Relaxed surfaces of Ti3Al4Ag2 (I4/mmm)

Miller indices refer to the conventional cell with roughly a = 2.8 Å, c = 37.0 Å. A slab's termination, or an adsorbate's site, needn't be the most stable one. Unless it was free, the lattice is the bulk crystal's, which may come from another functional.

A (001) slab with O added as an adsorbate (10 Ag, 20 Al, 1 O and 15 Ti atoms), relaxed in r2SCAN with the first 25 atoms held:
46
Lattice="2.8637 5.7274 0 -5.7274 2.8637 0 0 0 30.326" pbc="T T F"
Ag 0 0 6.157
Ag -2.864 2.864 6.157
Ag 0 2.864 6.157
Ag -2.864 5.727 6.157
Ag 0 5.727 6.157
Al -1.432 1.432 8.011
Al -4.296 4.296 8.011
Al -1.432 4.296 8.011
Al 1.432 4.296 8.011
Al -1.432 7.159 8.011
Ti 0 0 9.948
Ti -2.864 2.864 9.948
Ti 0 2.864 9.948
Ti -2.864 5.727 9.948
Ti 0 5.727 9.948
Al -1.432 1.432 11.943
Al -4.296 4.296 11.943
Al -1.432 4.296 11.943
Al 1.432 4.296 11.943
Al -1.432 7.159 11.943
Ti 0 0 13.913
Ti -2.864 2.864 13.913
Ti 0 2.864 13.913
Ti -2.864 5.727 13.913
Ti 0 5.727 13.913
Al -1.432 1.432 15.88
Al -4.297 4.29 15.88
Al -1.428 4.294 15.879
Al 1.426 4.297 15.878
Al -1.43 7.164 15.879
Ti -2.865 5.725 17.848
Ti -0.01 0.006 17.883
Ti -2.847 2.856 17.892
Ti -0.012 2.851 17.884
Ti 0.006 5.738 17.888
Al -1.411 1.397 19.831
Al -4.278 4.289 19.767
Al 1.421 4.272 19.767
Al -1.429 4.352 19.772
Al -1.469 7.169 19.761
O -1.339 1.328 21.626
Ag -2.871 3.033 21.719
Ag 0.051 3.161 21.732
Ag -3.018 5.683 21.673
Ag -2.651 8.329 21.818
Ag -0.383 5.841 21.88

A (001) slab (10 Ag, 20 Al and 15 Ti atoms), relaxed in r2SCAN with the first 25 atoms held:
45
Lattice="2.8637 5.7274 0 -5.7274 2.8637 0 0 0 30.326" pbc="T T F"
Ag 0 0 6.157
Ag -2.864 2.864 6.157
Ag 0 2.864 6.157
Ag -2.864 5.727 6.157
Ag 0 5.727 6.157
Al -1.432 1.432 8.011
Al -4.296 4.296 8.011
Al -1.432 4.296 8.011
Al 1.432 4.296 8.011
Al -1.432 7.159 8.011
Ti 0 0 9.948
Ti -2.864 2.864 9.948
Ti 0 2.864 9.948
Ti -2.864 5.727 9.948
Ti 0 5.727 9.948
Al -1.432 1.432 11.943
Al -4.296 4.296 11.943
Al -1.432 4.296 11.943
Al 1.432 4.296 11.943
Al -1.432 7.159 11.943
Ti 0 0 13.913
Ti -2.864 2.864 13.913
Ti 0 2.864 13.913
Ti -2.864 5.727 13.913
Ti 0 5.727 13.913
Al -1.432 1.433 15.885
Al -4.296 4.296 15.885
Al -1.433 4.296 15.885
Al 1.432 4.296 15.885
Al -1.433 7.16 15.885
Ti -0.002 0.002 17.881
Ti -2.866 2.864 17.882
Ti -0.001 2.865 17.881
Ti -2.865 5.729 17.881
Ti -0.001 5.728 17.879
Al -1.435 1.432 19.817
Al -4.298 4.297 19.818
Al -1.433 4.298 19.818
Al 1.429 4.298 19.818
Al -1.433 7.16 19.818
Ag -0.006 0.004 21.668
Ag -2.867 2.862 21.669
Ag -0.003 2.861 21.668
Ag -2.864 5.73 21.667
Ag 0 5.728 21.672
